Relaxed structures from a DFT study of the reaction Si-CH3 + NH3 → Si-NH2 + CH4 of one molecule with one Si-CH3 bond in hydrogenated amorphous silicon carbide (SiC:H) with 42% H (modelled as Si40C44H60)

They can include metastable forms, forms that only their symmetry keeps from distorting, and reference structures, such as a clean host or a free molecule. Many lattices were held, and may come from another functional. Learned potentials proposed many of the starting structures, and made any amorphous part.

A cell of the film with the gas or its products, at a minimum along the reaction's path (44 C, 63 H, 1 N and 40 Si atoms), relaxed in r2SCAN+rVV10:
148
Lattice="11.5108 0.0147 0.3365 0.017 11.3964 0.351 0.337 0.3487 11.2962" pbc="T T T"
C 2.911 0.727 0.324
H 7.436 1.187 0.436
H 0.675 6.509 0.4
Si 1.151 1.42 0.484
H 10.219 3.76 0.503
H 1.106 4.475 0.485
H 6.628 8.011 0.584
C 4.567 3.481 0.685
H 8.932 6.143 0.671
C 8.046 0.434 0.985
Si 10.342 8.039 1.03
C 11.179 0.267 1.06
H 5.383 10.084 1.158
Si 9.63 1.414 1.291
H 3.762 3.906 1.289
H 5.359 3.137 1.36
H 6.938 5.294 1.501
C 9.444 6.519 1.567
H 10.202 5.76 1.817
Si 1.696 8.859 1.763
C 1.072 2.437 2.072
H 1.816 3.244 2.112
H 0.089 2.905 2.207
C 5.281 10.446 2.189
H 1.952 5.646 2.284
H 4.734 6.628 2.338
Si 3.604 11.373 2.299
Si 6.758 0.088 2.353
H 6.714 8.375 2.441
C 11.247 8.851 2.504
H 6.245 1.475 2.585
H 7.808 4.2 2.557
C 7.2 5.116 2.553
H 9.663 1.932 2.691
Si 2.343 6.998 2.772
H 8.296 8.924 2.844
Si 11.056 10.635 2.928
Si 8.311 6.575 3.009
C 2.787 9.811 2.975
H 3.796 2.207 3.12
H 6.274 4.905 3.081
C 4.212 7.14 3.163
C 7.491 8.249 3.2
C 3.386 1.21 3.324
Si 4.455 9.058 3.263
H 9.676 10.82 3.425
Si 1.537 1.398 3.61
H 11.429 4.905 3.874
C 0.674 11.105 4.085
H 3.896 0.827 4.216
C 1.259 7.671 4.248
Si 10.899 8.038 4.272
H 4.137 4.74 4.356
H 1.911 5.016 4.364
C 7.33 10.941 4.427
C 9.409 6.584 4.526
Si 1.839 9.636 4.55
H 8.371 11.236 4.562
H 0.658 3.351 4.69
H 6.719 0.172 4.757
H 8.58 3.651 4.816
Si 4.541 6.128 4.751
Si 6.947 9.138 4.79
H 6.484 4.716 5.007
Si 10.487 5.184 5.001
C 5.099 9.202 5.004
H 9.819 0.373 5.136
C 1.271 2.55 5.115
H 10.042 2.701 5.083
H 2.259 3.015 5.25
Si 1.626 6.155 5.262
C 9.521 3.616 5.382
C 6.298 5.704 5.445
H 4.822 8.238 5.462
C 10.617 9.105 5.839
Si 11.04 10.982 5.825
H 4.553 0.291 5.87
Si 8.006 6.514 5.879
C 3.226 6.55 6.131
C 7.593 8.254 6.343
C 2.55 9.76 6.448
Si 4.431 10.215 6.414
H 5.988 5.458 6.474
C 11.516 5.871 6.467
H 8.299 11.418 6.58
Si 0.64 2.075 6.832
H 3.454 5.812 6.918
Si 9.1 9.092 6.963
C 11.579 0.293 7.121
Si 11.424 7.735 7.055
Si 2.357 7.991 7.068
Si 9.21 3.716 7.214
C 8.465 5.468 7.457
C 8.509 10.843 7.485
H 5.415 7.09 7.592
H 8.173 2.754 7.689
Si 0.289 4.863 7.671
H 1.747 4.573 7.827
H 7.457 5.17 7.804
Si 6.41 8.168 7.799
C 5.528 9.804 7.923
Si 1.564 10.726 7.91
H 3.83 0.337 7.976
H 6.42 0.997 7.979
C 10.849 3.283 8.064
C 10.035 8.02 8.296
H 4.576 2.779 8.411
Si 6.918 10.989 8.478
Si 10.013 11.344 8.475
Si 2.238 2.011 8.63
Si 8.903 6.662 8.844
H 4.895 9.779 8.821
C 2.747 7.738 8.879
C 2.902 11.641 8.879
H 2.59 6.662 9.046
C 3.773 2.99 9.132
H 3.814 7.917 9.063
H 3.616 4.072 9.151
H 11.502 5.723 9.193
C 7.353 7.596 9.352
Si 10.443 9.378 9.505
C 0.678 10.002 9.459
C 9.971 0.83 9.732
Si 10.732 2.546 9.823
H 6.667 6.877 9.832
C 0.965 1.962 9.967
H 9.378 5.896 10.031
H 1.548 4.811 10.157
Si 1.712 8.648 10.152
C 7.274 10.612 10.256
H 4.825 10.87 10.503
H 5.669 1.699 10.595
H 11.519 6.904 10.599
Si 7.73 8.854 10.702
Si 3.389 11.12 10.654
H 6.418 10.992 10.815
Si 11.641 11.644 10.826
Si 4.381 2.421 10.856
N 2.089 4.665 11.01
C 0.519 7.533 10.991
H 2.758 5.436 11.053
Si 8.825 11.18 11.106
C 9.523 9.358 11.167
H 8.948 3.601 11.267
C 9.988 3.266 11.386
H 5.326 4.635 11.365
C 2.789 9.494 11.37
H 3.72 8.918 11.535

A cell of the film with the gas or its products, at a minimum along the reaction's path (44 C, 63 H, 1 N and 40 Si atoms), relaxed in r2SCAN+rVV10:
148
Lattice="11.5108 0.0147 0.3365 0.017 11.3964 0.351 0.337 0.3487 11.2962" pbc="T T T"
C 2.705 0.714 0.393
H 0.554 6.424 0.358
H 7.296 1.213 0.451
H 3.097 4.329 0.511
Si 0.959 1.401 0.553
H 10.254 3.705 0.592
H 6.513 8.008 0.61
N 3.787 3.602 0.662
H 8.786 6.159 0.684
C 7.895 0.459 1.01
C 11.002 0.261 1.105
Si 10.231 8.027 1.052
H 5.234 10.107 1.189
Si 9.481 1.423 1.345
H 6.743 5.368 1.533
H 4.08 3.596 1.633
C 9.306 6.523 1.581
H 10.047 5.748 1.829
Si 1.578 8.864 1.791
C 0.893 2.466 2.105
H 1.621 3.288 2.114
C 5.133 10.469 2.219
H 1.84 5.653 2.296
Si 3.447 11.377 2.346
Si 6.602 0.125 2.374
H 4.618 6.652 2.368
H 7.658 4.244 2.521
H 6.601 8.426 2.46
C 11.13 8.848 2.524
H 6.08 1.516 2.583
H 11.414 2.928 2.588
C 7.046 5.156 2.567
H 9.505 1.905 2.758
Si 2.222 7.003 2.799
H 8.186 8.954 2.877
Si 8.177 6.602 3.025
C 2.652 9.816 3.019
Si 10.908 10.624 2.965
H 6.144 4.926 3.127
H 3.653 2.216 3.182
C 4.09 7.156 3.194
C 7.372 8.286 3.224
Si 4.324 9.074 3.299
C 3.232 1.221 3.367
H 9.529 10.779 3.476
Si 1.383 1.425 3.641
H 11.32 4.947 3.893
C 0.534 11.122 4.11
H 3.724 0.832 4.267
C 1.135 7.68 4.277
Si 10.776 8.045 4.292
H 4.022 4.756 4.384
H 1.795 5.027 4.398
C 7.181 10.986 4.45
C 9.286 6.609 4.537
Si 1.701 9.648 4.586
H 8.216 11.303 4.587
H 0.548 3.39 4.745
H 6.557 0.205 4.782
H 8.476 3.667 4.824
Si 4.422 6.148 4.781
Si 6.822 9.174 4.814
H 6.369 4.739 5.04
Si 10.371 5.212 5.015
C 4.974 9.223 5.037
H 9.943 2.727 5.097
H 9.685 0.392 5.169
C 1.136 2.567 5.16
H 2.136 3.004 5.303
Si 1.503 6.167 5.292
C 9.418 3.641 5.39
C 6.18 5.73 5.471
H 4.709 8.256 5.496
H 4.425 0.309 5.909
Si 7.891 6.545 5.892
C 10.494 9.122 5.854
Si 10.907 10.999 5.854
C 3.106 6.568 6.158
C 7.471 8.284 6.364
Si 4.302 10.232 6.449
H 5.875 5.491 6.504
C 11.391 5.889 6.494
C 2.422 9.778 6.484
H 8.166 11.448 6.617
Si 0.494 2.093 6.878
H 3.335 5.833 6.947
Si 8.979 9.119 6.982
Si 11.306 7.755 7.074
Si 2.232 8.005 7.098
C 11.445 0.307 7.155
Si 9.09 3.744 7.219
C 8.358 5.503 7.461
C 8.38 10.866 7.517
H 8.043 2.773 7.641
H 5.302 7.104 7.626
H 1.633 4.547 7.789
H 7.35 5.215 7.804
Si 6.294 8.187 7.828
Si 1.434 10.744 7.949
H 3.693 0.379 8.02
H 6.289 1.013 8.036
Si 11.691 4.891 8.036
C 5.401 9.819 7.96
C 10.708 3.309 8.109
C 9.92 8.061 8.31
Si 6.79 11.002 8.517
Si 9.878 11.368 8.512
C 2.749 0.272 8.57
H 4.392 2.963 8.597
Si 2.075 2.026 8.688
Si 8.803 6.697 8.847
C 2.626 7.749 8.907
H 4.767 9.789 8.857
H 2.463 6.676 9.089
H 3.693 7.926 9.088
H 11.454 5.743 9.225
C 3.538 3.055 9.281
H 3.29 4.124 9.343
C 7.248 7.612 9.372
Si 10.319 9.402 9.535
C 0.553 10.02 9.504
H 6.038 4.479 9.613
C 9.828 0.856 9.769
H 7.089 3.044 9.766
H 6.568 6.887 9.848
Si 10.584 2.577 9.877
C 0.811 1.986 10.028
H 7.769 4.667 10.011
H 9.337 5.957 10.023
C 6.886 4.047 10.149
Si 1.597 8.655 10.185
C 7.147 10.616 10.293
H 11.389 6.946 10.572
H 4.701 10.991 10.554
Si 7.616 8.858 10.731
Si 3.249 11.146 10.697
H 6.289 10.985 10.856
Si 11.491 11.661 10.868
H 5.455 1.93 10.998
Si 4.082 2.505 11.02
C 0.409 7.514 11.001
Si 8.693 11.192 11.145
H 6.639 4.002 11.208
C 9.407 9.368 11.2
H 8.914 3.729 11.436
C 2.684 9.501 11.398
C 9.915 3.292 11.479
H 3.614 8.921 11.554

A cell of the film after the reaction, with the volatile product taken out (43 C, 59 H, 1 N and 40 Si atoms), relaxed in r2SCAN+rVV10:
143
Lattice="11.5108 0.0147 0.3365 0.017 11.3964 0.351 0.337 0.3487 11.2962" pbc="T T T"
C 2.753 0.737 0.376
H 0.558 6.43 0.368
H 7.298 1.19 0.455
Si 0.99 1.414 0.534
H 10.081 3.772 0.536
N 4.115 3.55 0.633
H 6.513 8.011 0.622
H 8.805 6.146 0.702
H 3.389 4.249 0.755
C 7.905 0.443 1.016
C 11.023 0.279 1.101
Si 10.23 8.028 1.06
H 5.237 10.1 1.194
Si 9.48 1.432 1.328
H 4.678 3.478 1.475
H 6.768 5.325 1.531
C 9.315 6.521 1.599
Si 1.571 8.875 1.793
H 10.066 5.757 1.857
C 0.932 2.482 2.083
H 1.682 3.286 2.105
C 5.138 10.464 2.224
H 1.827 5.662 2.289
Si 3.459 11.386 2.343
Si 6.612 0.111 2.379
H 4.607 6.653 2.37
H 6.578 8.396 2.474
C 11.121 8.86 2.53
H 6.092 1.505 2.586
H 11.463 2.971 2.551
H 7.663 4.224 2.563
C 7.052 5.139 2.576
H 9.517 1.942 2.732
Si 2.211 7.01 2.799
H 8.162 8.945 2.867
Si 8.175 6.593 3.036
C 2.651 9.825 3.017
Si 10.911 10.64 2.963
H 6.14 4.926 3.127
H 3.65 2.227 3.152
C 4.079 7.157 3.196
C 7.36 8.272 3.23
Si 4.319 9.074 3.302
C 3.24 1.232 3.361
H 9.531 10.811 3.467
Si 1.39 1.432 3.634
H 11.292 4.921 3.908
C 0.533 11.13 4.112
H 3.739 0.855 4.261
C 1.127 7.684 4.279
Si 10.769 8.05 4.302
H 4.007 4.756 4.383
H 1.779 5.033 4.389
C 7.185 10.973 4.456
C 9.272 6.601 4.555
Si 1.699 9.654 4.586
H 8.222 11.281 4.594
H 0.508 3.376 4.731
H 6.564 0.196 4.787
Si 4.407 6.146 4.783
Si 6.817 9.163 4.821
H 8.441 3.671 4.851
H 6.353 4.735 5.043
Si 10.351 5.201 5.034
C 4.969 9.218 5.04
C 1.124 2.573 5.147
H 9.901 2.718 5.114
H 9.682 0.391 5.175
H 2.111 3.041 5.28
Si 1.491 6.167 5.293
C 9.383 3.634 5.415
C 6.164 5.724 5.478
H 4.698 8.253 5.499
H 4.419 0.307 5.904
Si 7.873 6.535 5.91
C 10.489 9.121 5.869
Si 10.906 11 5.858
C 3.092 6.563 6.161
C 7.463 8.277 6.374
H 5.854 5.479 6.508
C 11.381 5.884 6.5
C 2.417 9.775 6.487
Si 4.298 10.231 6.45
H 8.164 11.436 6.62
Si 0.496 2.096 6.869
H 3.321 5.828 6.949
Si 8.971 9.109 6.995
Si 11.295 7.747 7.085
Si 2.225 8.002 7.103
C 11.448 0.309 7.157
Si 9.073 3.736 7.248
C 8.331 5.489 7.486
C 8.377 10.859 7.524
H 5.285 7.112 7.62
H 8.034 2.776 7.723
H 1.621 4.569 7.818
H 7.324 5.195 7.837
Si 6.281 8.187 7.833
Si 1.436 10.746 7.948
H 3.698 0.382 8.012
H 6.289 1.012 8.038
Si 11.676 4.892 8.045
C 5.397 9.822 7.962
C 10.708 3.302 8.104
C 9.907 8.037 8.325
Si 6.788 11.002 8.522
Si 9.882 11.358 8.511
C 2.754 0.283 8.565
H 4.354 3.143 8.59
Si 2.083 2.038 8.679
Si 8.776 6.678 8.873
C 2.625 7.749 8.911
H 4.762 9.795 8.858
H 2.467 6.675 9.095
H 3.692 7.93 9.088
H 11.405 5.737 9.233
C 3.511 3.104 9.294
H 3.174 4.139 9.444
C 7.225 7.608 9.382
Si 10.32 9.391 9.537
C 0.555 10.017 9.502
C 9.836 0.843 9.768
Si 10.584 2.567 9.863
H 6.541 6.885 9.859
C 0.816 1.989 10.017
H 9.258 5.912 10.056
Si 1.597 8.657 10.188
C 7.148 10.614 10.297
H 4.704 10.952 10.539
H 11.392 6.946 10.583
Si 7.609 8.855 10.737
Si 3.259 11.151 10.69
H 5.531 1.883 10.803
H 6.295 10.988 10.864
Si 11.5 11.66 10.866
Si 4.179 2.493 10.967
C 0.41 7.517 11.01
Si 8.699 11.182 11.145
C 9.406 9.359 11.2
H 8.799 3.622 11.308
C 9.838 3.283 11.425
C 2.676 9.514 11.401
H 3.607 8.939 11.566

A cell of the film with the gas or its products, at a minimum along the reaction's path (44 C, 63 H, 1 N and 40 Si atoms), relaxed in r2SCAN+rVV10:
148
Lattice="10.943 0.0954 0.0464 0.0958 11.2304 -0.11 0.0471 -0.1086 11.5707" pbc="T T T"
H 4.662 2.17 0.052
Si 9.536 3.171 0.115
C 7.808 4.016 0.122
Si 8.325 5.806 0.115
H 0.676 7.372 0.072
H 7.838 10.936 0.138
H 3.005 1.143 0.217
H 7.101 7.955 0.162
C 6.817 6.899 0.268
H 5.542 11.076 0.276
Si 3.957 4.422 0.388
H 10.003 9.745 0.457
C 10.794 10.487 0.613
Si 1.521 9.57 0.75
Si 3.018 6.95 0.859
C 1.331 7.722 0.874
H 2.698 3.9 0.99
H 10.526 5.973 1.218
C 4.428 8.142 1.19
C 6.901 1.843 1.548
H 10.553 11.058 1.519
H 5.947 1.304 1.63
C 9.494 5.952 1.581
Si 6.822 3.76 1.728
C 5.253 4.882 1.702
Si 5.749 6.811 1.767
H 0.872 7.42 1.818
H 0.224 2.888 1.906
C 10.07 3.005 1.912
H 3.004 6.026 2.006
H 2.733 0.011 2.109
H 9.319 6.914 2.061
C 2.444 10.239 2.229
H 7.488 1.466 2.401
H 9.701 2.098 2.406
H 4.773 4.593 2.645
Si 3.814 9.057 2.679
Si 9.428 4.541 2.815
H 10.14 8.558 2.788
H 2.406 4.235 2.873
H 7.592 7.685 3.065
H 1.782 10.351 3.097
N 1.582 4.667 3.287
H 4.598 1.158 3.439
C 7.651 4.269 3.354
C 6.635 7.257 3.414
H 3.123 7.925 3.406
C 10.369 8.253 3.814
H 9.278 0.217 3.884
H 1.149 3.986 3.906
H 1.896 5.454 3.856
H 10.199 7.182 3.925
H 0.504 8.328 3.916
H 7.683 3.371 3.997
H 10.198 4.806 4.049
H 4.54 5.619 4.046
C 4.938 9.742 3.956
H 11.051 11.028 4.07
H 2.106 1.518 4.197
H 5.24 2.806 4.383
Si 6.931 5.701 4.404
Si 5.046 0.28 4.548
H 7.475 0.497 4.453
C 10.062 11.078 4.542
Si 6.155 8.574 4.722
C 5.111 5.423 4.964
Si 9.555 9.36 5.059
C 6.734 0.687 5.237
H 2.632 3.746 5.185
H 9.161 5.872 5.263
H 2.418 9.094 5.329
H 2.839 6.719 5.445
H 6.803 1.747 5.49
Si 4.916 3.676 5.53
Si 3.824 9.565 5.5
C 7.723 9.197 5.551
Si 2.455 1.461 5.652
H 9.776 2.354 5.66
C 8.213 6.021 5.799
C 3.784 0.192 5.958
C 3.095 3.226 6.05
H 0.906 5.861 5.963
Si 10.097 0.977 6.13
Si 4.156 6.542 6.134
H 0.223 4.25 6.167
H 1.265 10.897 6.161
C 4.949 8.218 6.27
C 0.99 0.72 6.57
Si 7.361 10.812 6.56
C 0.754 5.056 6.691
Si 8.353 7.785 6.676
H 10.991 8.17 6.814
C 10.05 8.725 6.766
C 6.214 3.727 6.878
Si 7.885 4.624 7.105
H 6.445 2.724 7.246
Si 2.367 4.388 7.394
C 8.895 0.352 7.504
H 9.945 3.146 7.465
H 0.088 5.428 7.477
Si 4.468 0.461 7.646
H 5.247 1.692 7.559
C 3.76 5.633 7.727
C 5.929 10.46 7.862
H 1.324 7.18 8.038
Si 5.687 8.561 7.994
C 9.051 3.36 8.059
H 2.753 9.505 8.093
Si 9.871 10.051 8.145
Si 5.079 4.375 8.241
C 7.416 7.829 8.309
Si 1.312 0.714 8.4
Si 8.625 1.689 8.915
H 0.475 1.831 8.875
H 9.451 3.972 8.876
Si 7.689 6.034 8.868
C 3.163 0.932 8.98
C 1.635 7.389 9.066
C 0.459 10.492 9.069
C 2.101 3.758 9.152
H 1.174 3.226 9.343
Si 3.361 6.652 9.267
Si 1.827 9.233 9.261
Si 3.687 2.773 9.39
C 6.232 5.001 9.547
C 4.801 7.852 9.533
Si 8.14 9.221 9.467
Si 6.498 10.973 9.553
H 0.906 6.912 9.726
C 6.98 1.551 9.836
H 2.064 4.655 9.779
H 9.963 5.416 9.811
C 9.152 6.108 10.045
H 9.573 7.117 10.031
Si 6.488 3.343 10.453
Si 5.531 6.386 10.544
Si 3.401 0.114 10.683
C 9.471 1.483 10.687
Si 10.874 0.292 10.841
H 8.582 8.72 10.791
C 2.67 9.683 10.83
C 5.223 10.637 10.868
C 4.72 2.943 10.977
C 3.741 5.875 10.978
Si 4.419 8.951 11.042
H 1.146 1.025 11.054
H 10.582 3.987 11.091
Si 7.805 1.05 11.503

A cell of the film with the gas or its products, at a minimum along the reaction's path (44 C, 63 H, 1 N and 40 Si atoms), relaxed in r2SCAN+rVV10:
148
Lattice="10.943 0.0954 0.0464 0.0958 11.2304 -0.11 0.0471 -0.1086 11.5707" pbc="T T T"
H 7.96 10.857 -0.024
H 4.815 2.009 0.104
Si 9.706 3.059 0.126
C 7.968 3.889 0.159
Si 8.468 5.687 0.152
H 0.797 7.267 0.164
H 7.21 7.798 0.178
H 3.151 0.986 0.267
C 6.943 6.744 0.317
H 5.694 10.928 0.335
Si 4.098 4.255 0.478
H 10.167 9.655 0.535
C 10.969 10.391 0.664
Si 1.685 9.455 0.807
Si 3.143 6.791 0.949
C 1.466 7.609 0.959
H 2.86 3.741 1.14
H 10.674 5.861 1.187
H 7.706 9.358 1.2
C 4.562 7.977 1.265
C 7.082 1.718 1.579
C 9.659 5.854 1.6
H 10.752 10.982 1.563
H 6.145 1.158 1.696
Si 7 3.63 1.773
C 5.416 4.731 1.769
Si 5.898 6.657 1.836
H 0.427 2.793 1.9
C 10.271 2.906 1.915
H 1.007 7.314 1.906
H 8.581 10.657 2.018
H 3.064 5.852 2.104
H 9.526 6.815 2.109
H 3.007 11.108 2.07
C 8.025 9.738 2.169
C 2.609 10.109 2.288
H 7.701 1.367 2.417
H 9.92 2.001 2.427
H 8.672 9.008 2.647
H 4.94 4.431 2.711
Si 9.629 4.439 2.825
Si 3.952 8.9 2.752
H 7.142 9.93 2.777
H 7.75 7.465 3.164
H 10.831 8.412 3.169
H 1.945 10.223 3.154
C 7.862 4.136 3.405
H 4.763 0.981 3.487
C 6.772 7.081 3.488
H 3.235 7.784 3.47
H 9.547 11.226 3.827
H 7.907 3.225 4.03
H 10.561 4.731 3.958
N 10.335 8.043 3.97
C 5.076 9.569 4.035
H 4.688 5.469 4.107
H 0.284 10.71 4.083
H 2.251 1.328 4.229
H 10.683 7.126 4.222
H 5.396 2.643 4.429
H 7.633 0.352 4.518
Si 7.078 5.537 4.468
Si 5.194 0.112 4.611
C 10.232 10.847 4.589
Si 6.301 8.402 4.797
C 5.257 5.258 5.022
Si 9.717 9.151 5.131
H 2.735 3.592 5.192
C 6.882 0.523 5.298
H 9.307 5.713 5.321
H 2.553 8.936 5.405
H 2.991 6.557 5.488
H 6.937 1.58 5.565
H 9.919 2.133 5.65
Si 5.048 3.514 5.571
C 7.874 9.028 5.622
Si 3.962 9.402 5.571
Si 2.593 1.296 5.682
C 8.359 5.861 5.859
C 3.928 0.037 6.013
H 1.095 5.695 5.972
C 3.211 3.079 6.057
Si 10.252 0.774 6.163
H 0.373 4.103 6.174
Si 4.295 6.379 6.192
H 1.43 10.721 6.203
C 5.088 8.055 6.341
C 1.141 0.542 6.609
Si 7.506 10.642 6.617
C 0.897 4.906 6.707
Si 8.485 7.619 6.749
C 10.19 8.536 6.842
C 6.341 3.568 6.93
H 0.187 7.886 6.857
Si 8.015 4.467 7.152
H 6.575 2.568 7.305
H 10.061 2.972 7.407
Si 2.495 4.228 7.428
C 9.045 0.186 7.548
H 0.217 5.3 7.469
H 5.39 1.537 7.609
Si 4.614 0.306 7.698
C 3.885 5.472 7.785
C 6.069 10.304 7.923
C 9.209 3.208 8.051
H 1.431 7.004 8.13
Si 5.819 8.403 8.061
H 2.892 9.331 8.151
Si 10.013 9.887 8.203
Si 5.206 4.218 8.292
Si 1.462 0.55 8.438
C 7.544 7.669 8.376
H 9.664 3.818 8.84
Si 8.777 1.555 8.931
H 0.619 1.671 8.892
Si 7.808 5.873 8.918
C 3.309 0.773 9.031
C 1.76 7.226 9.149
C 0.604 10.335 9.118
C 2.232 3.593 9.189
Si 3.485 6.484 9.337
Si 1.968 9.072 9.321
Si 3.823 2.617 9.445
H 1.309 3.06 9.386
Si 8.278 9.063 9.521
C 6.352 4.853 9.599
C 4.927 7.688 9.6
Si 6.653 10.825 9.609
C 7.123 1.435 9.846
H 2.191 4.495 9.809
H 10.082 5.252 9.848
H 1.041 6.763 9.829
H 9.718 6.964 10.022
C 9.284 5.962 10.072
Si 6.623 3.206 10.495
Si 5.65 6.222 10.611
Si 3.553 -0.041 10.733
C 9.636 1.375 10.699
Si 0.087 0.074 10.824
H 8.734 8.569 10.845
C 2.821 9.531 10.883
C 5.377 10.481 10.928
C 4.858 2.789 11.039
H 1.305 0.905 11.061
H 10.743 3.883 11.099
C 3.86 5.71 11.062
Si 4.561 8.792 11.107
Si 7.959 0.973 11.497

A cell of the film after the reaction, with the volatile product taken out (43 C, 59 H, 1 N and 40 Si atoms), relaxed in r2SCAN+rVV10:
143
Lattice="10.943 0.0954 0.0464 0.0958 11.2304 -0.11 0.0471 -0.1086 11.5707" pbc="T T T"
H 4.81 2.001 0.106
Si 9.7 3.03 0.135
Si 8.473 5.674 0.15
C 7.971 3.875 0.168
H 0.804 7.239 0.179
H 7.233 7.81 0.205
H 7.99 10.787 0.196
H 3.148 0.979 0.272
C 6.959 6.752 0.318
H 5.683 10.917 0.341
Si 4.11 4.253 0.483
H 10.149 9.604 0.541
C 10.946 10.345 0.674
Si 1.678 9.433 0.813
Si 3.154 6.782 0.953
C 1.475 7.588 0.969
H 2.872 3.743 1.148
H 10.686 5.848 1.165
C 4.568 7.973 1.263
C 7.09 1.704 1.616
C 9.674 5.845 1.585
H 10.713 10.941 1.566
H 6.136 1.166 1.717
Si 7.014 3.622 1.788
C 5.431 4.728 1.775
Si 5.91 6.661 1.834
H 0.439 2.79 1.894
C 10.283 2.902 1.92
H 1.023 7.302 1.924
H 3.084 5.843 2.109
H 9.533 6.814 2.074
H 2.987 11.101 2.072
C 2.601 10.097 2.29
H 9.938 2.002 2.445
H 7.691 1.328 2.46
H 4.949 4.434 2.715
Si 3.96 8.903 2.747
Si 9.647 4.442 2.82
H 10.678 8.53 3.042
H 7.758 7.552 3.137
H 1.94 10.198 3.16
C 7.883 4.15 3.406
H 4.749 1.007 3.499
C 6.798 7.117 3.471
H 3.259 7.783 3.476
N 10.212 8.134 3.849
H 9.435 0.05 3.913
H 10.581 4.747 3.949
H 7.925 3.25 4.047
H 10.504 7.179 4.013
C 5.086 9.59 4.018
H 4.711 5.493 4.1
H 0.26 10.741 4.074
H 2.248 1.326 4.23
H 5.418 2.665 4.415
H 7.624 0.339 4.519
Si 7.108 5.564 4.455
Si 5.194 0.128 4.609
C 10.205 10.89 4.573
Si 6.302 8.423 4.785
C 5.283 5.28 5.013
Si 9.679 9.188 5.092
H 2.743 3.601 5.179
C 6.88 0.532 5.3
H 9.335 5.715 5.334
H 2.559 8.947 5.384
H 2.999 6.549 5.486
H 6.951 1.592 5.552
Si 5.065 3.532 5.558
C 7.86 9.047 5.623
Si 3.967 9.413 5.559
Si 2.595 1.305 5.682
H 9.906 2.166 5.678
C 8.378 5.866 5.857
C 3.929 0.045 6.016
C 3.225 3.089 6.043
H 1.082 5.684 5.962
Si 10.239 0.798 6.166
H 0.38 4.087 6.188
Si 4.307 6.387 6.186
H 1.419 10.74 6.201
C 5.089 8.066 6.331
C 1.133 0.56 6.612
Si 7.499 10.652 6.623
C 0.903 4.9 6.706
Si 8.494 7.628 6.736
H 0.195 7.905 6.799
C 10.195 8.552 6.793
C 6.347 3.571 6.925
Si 8.021 4.464 7.154
H 6.579 2.565 7.285
Si 2.509 4.233 7.419
H 10.066 2.968 7.471
H 0.227 5.293 7.474
C 9.04 0.188 7.552
H 5.396 1.534 7.628
Si 4.611 0.306 7.705
C 3.901 5.473 7.781
C 6.067 10.303 7.928
C 9.194 3.197 8.092
H 1.434 6.994 8.129
Si 5.822 8.402 8.054
H 2.898 9.325 8.152
Si 10.016 9.884 8.183
Si 5.217 4.214 8.294
Si 1.456 0.549 8.444
C 7.551 7.669 8.366
H 0.613 1.661 8.922
H 9.626 3.811 8.89
Si 7.816 5.872 8.915
C 3.304 0.771 9.037
Si 8.771 1.531 8.963
C 1.767 7.217 9.146
C 0.603 10.324 9.113
C 2.24 3.594 9.179
Si 3.495 6.479 9.335
Si 1.969 9.063 9.319
Si 3.826 2.616 9.447
H 1.314 3.061 9.367
Si 8.288 9.06 9.516
C 6.365 4.842 9.605
C 4.935 7.684 9.597
Si 6.643 10.814 9.616
H 2.192 4.496 9.799
H 10.093 5.251 9.844
H 1.05 6.755 9.83
C 7.127 1.395 9.897
H 9.72 6.959 10.037
C 9.29 5.955 10.072
Si 6.63 3.189 10.513
Si 5.664 6.221 10.611
Si 3.546 -0.049 10.738
C 9.624 1.329 10.732
Si 0.079 0.036 10.837
H 8.747 8.561 10.836
C 2.814 9.521 10.886
C 5.369 10.471 10.933
C 4.86 2.784 11.044
H 1.298 0.861 11.09
H 10.735 3.837 11.078
C 3.873 5.707 11.063
Si 4.559 8.783 11.108
Si 7.964 0.901 11.56
